Relaxed crystal structures

Ca6In2O (Fm-3m), relaxed in r2SCAN:
{"group": "Fm-3m", "cell": {"a": 9.937}, "sites": [["Ca", "24e", 0.2405, 0, 0], ["In", "8c", 0.25, 0.25, 0.25], ["O", "4a", 0, 0, 0]]}

Dy2CoGa6 (Fm-3m), relaxed in r2SCAN:
{"group": "Fm-3m", "cell": {"a": 8.575}, "sites": [["Dy", "8c", 0.25, 0.25, 0.25], ["Co", "4a", 0, 0, 0], ["Ga", "24e", 0.2773, 0, 0]]}

CoIn2Ga6 (Fm-3m), relaxed in r2SCAN:
{"group": "Fm-3m", "cell": {"a": 8.746}, "sites": [["In", "8c", 0.25, 0.25, 0.25], ["Co", "4a", 0, 0, 0], ["Ga", "24e", 0.2709, 0, 0]]}

La6FePb2 (Fm-3m), relaxed in r2SCAN:
{"group": "Fm-3m", "cell": {"a": 10.438}, "sites": [["La", "24e", 0.2497, 0, 0], ["Fe", "4a", 0, 0, 0], ["Pb", "8c", 0.25, 0.25, 0.25]]}

La6CoPb2 (Fm-3m), relaxed in r2SCAN:
{"group": "Fm-3m", "cell": {"a": 10.447}, "sites": [["La", "24e", 0.2514, 0, 0], ["Co", "4a", 0, 0, 0], ["Pb", "8c", 0.25, 0.25, 0.25]]}

Mn6Ru2H (I4/mmm), relaxed in r2SCAN:
{"group": "I4/mmm", "cell": {"a": 5.82, "c": 6.724}, "sites": [["Mn", "4e", 0, 0, 0.2677], ["Mn", "8h", 0.2472, 0.2472, 0], ["Ru", "4d", 0, 0.5, 0.25], ["H", "2a", 0, 0, 0]]}

Tc6Ru2H (Fm-3m), relaxed in r2SCAN:
{"group": "Fm-3m", "cell": {"a": 7.719}, "sites": [["Tc", "24e", 0.2609, 0, 0], ["Ru", "8c", 0.25, 0.25, 0.25], ["H", "4a", 0, 0, 0]]}

DyAs (Fm-3m), relaxed in r2SCAN:
{"group": "Fm-3m", "cell": {"a": 5.802}, "sites": [["Dy", "4a", 0, 0, 0], ["As", "4b", 0.5, 0.5, 0.5]]}
